Relaxed structures from a DFT study of these cases:
- bulk tetragonal (P4mm) PbTiO3; stress-free
- bulk CsCl-type NiAl; stress-free
- a shorted capacitor of tetragonal (P4mm) PbTiO3 (001) between Ni-ended NiAl(001) electrodes; 17 cation planes thick, ending in PbO, CsCl-type NiAl strained to fit the film, abrupt single-domain model

They can include metastable forms, forms that only their symmetry keeps from distorting, and reference structures, such as a clean host or a free molecule. Many lattices were held, and may come from another functional. Learned potentials proposed many of the starting structures, and made any amorphous part.

A periodic stack of film and electrode (6 Al, 8 Ni, 25 O, 9 Pb and 8 Ti atoms), relaxed in r2SCAN+rVV10 with its third lattice vector free:
56
Lattice="3.8785 0 0 0 3.8785 0 0 0 46.8105" pbc="T T T"
Pb 0 0 0.099
O 1.939 0 1.662
O 0 1.939 1.662
Ti 1.939 1.939 1.926
O 1.939 1.939 3.72
Pb 0 0 4.148
O 1.939 0 5.772
O 0 1.939 5.772
Ti 1.939 1.939 6.078
O 1.939 1.939 7.862
Pb 0 0 8.277
O 1.939 0 9.905
O 0 1.939 9.905
Ti 1.939 1.939 10.214
O 1.939 1.939 11.997
Pb 0 0 12.413
O 1.939 0 14.043
O 0 1.939 14.043
Ti 1.939 1.939 14.353
O 1.939 1.939 16.137
Pb 0 0 16.553
O 1.939 0 18.183
O 0 1.939 18.183
Ti 1.939 1.939 18.494
O 1.939 1.939 20.278
Pb 0 0 20.691
O 1.939 0 22.32
O 0 1.939 22.32
Ti 1.939 1.939 22.629
O 1.939 1.939 24.412
Pb 0 0 24.826
O 1.939 0 26.456
O 0 1.939 26.456
Ti 1.939 1.939 26.764
O 1.939 1.939 28.548
Pb 0 0 28.963
O 1.939 0 30.592
O 0 1.939 30.592
Ti 1.939 1.939 30.911
O 1.939 1.939 32.711
Pb 0 0 33.092
Ni 1.939 1.939 35.403
Ni 0 0 35.604
Al 1.939 0 36.926
Al 0 1.939 36.926
Ni 0 0 38.46
Ni 1.939 1.939 38.52
Al 1.939 0 40.017
Al 0 1.939 40.017
Ni 0 0 41.532
Ni 1.939 1.939 41.552
Al 1.939 0 43.064
Al 0 1.939 43.064
Ni 0 0 44.378
Ni 1.939 1.939 44.612
O 1.939 1.939 46.442
